Relaxed surfaces of TaNi2Al5 (I4/mmm)

Miller indices refer to the conventional cell with roughly a = 4.0 Å, c = 14.3 Å. A slab's termination, or an adsorbate's site, needn't be the most stable one. Unless it was free, the lattice is the bulk crystal's, which may come from another functional.

A (114) slab (20 Al, 8 Ni and 4 Ta atoms), relaxed in r2SCAN:
32
Lattice="5.5719 0 0 2.7859 9.007 0 0 0 21.8351" pbc="T T F"
Al 1.335 1.336 7.395
Al 4.237 1.336 7.394
Al 2.786 3.813 7.46
Al 4.209 6.275 7.67
Al 6.935 6.274 7.67
Ni 2.786 8.229 7.692
Ta 5.573 3.776 7.806
Ni 5.572 8.431 7.767
Al 4.185 8.635 9.643
Al 6.959 8.636 9.643
Ni 5.572 6.508 9.735
Al 5.572 2.054 9.823
Ta 2.786 2.115 9.859
Ni 2.786 6.665 9.903
Al 4.176 4.574 9.986
Al 6.969 4.574 9.987
Al 4.175 6.936 11.849
Al 6.968 6.936 11.849
Ni 2.786 4.846 11.932
Al 2.786 0.449 12.012
Ta 5.572 0.388 11.976
Ni 5.572 5.002 12.1
Al 1.387 2.875 12.192
Al 4.185 2.875 12.192
Ta 5.571 7.734 14.029
Ni 5.572 3.079 14.068
Ni 2.786 3.281 14.143
Al 4.208 5.236 14.165
Al 6.935 5.236 14.165
Al 1.451 1.167 14.44
Al 4.12 1.167 14.441
Al 2.786 7.697 14.375

A (114) slab with CO added as an adsorbate (20 Al, 1 C, 8 Ni, 1 O and 4 Ta atoms), relaxed in r2SCAN with the first 16 atoms held:
34
Lattice="5.5719 0 0 2.7859 9.007 0 0 0 21.8351" pbc="T T F"
Al 1.335 1.336 6.145
Al 4.237 1.336 6.144
Al 2.786 3.813 6.21
Al 4.209 6.275 6.42
Al 6.935 6.274 6.42
Ni 2.786 8.229 6.442
Ni 5.572 8.431 6.517
Ta 5.573 3.776 6.556
Al 4.185 8.635 8.393
Al 6.959 8.636 8.393
Ni 5.572 6.508 8.485
Ta 2.786 2.115 8.609
Al 5.572 2.054 8.573
Al 4.176 4.574 8.736
Al 6.969 4.574 8.737
Ni 2.786 6.665 8.653
Al 4.16 6.914 10.594
Al 6.983 6.914 10.594
Ta 5.571 0.376 10.744
Ni 2.786 4.832 10.667
Al 2.786 0.453 10.75
Al 1.389 2.873 10.941
Al 4.183 2.873 10.94
Ni 5.571 5.005 10.874
Ni 5.572 3.087 12.819
Ta 5.571 7.733 12.849
Ni 2.786 3.27 12.9
Al 4.192 5.212 12.914
Al 6.952 5.212 12.912
Al 2.786 7.672 13.076
Al 1.453 1.19 13.173
Al 4.119 1.19 13.173
C 5.564 7.558 14.927
O 5.56 7.473 16.074
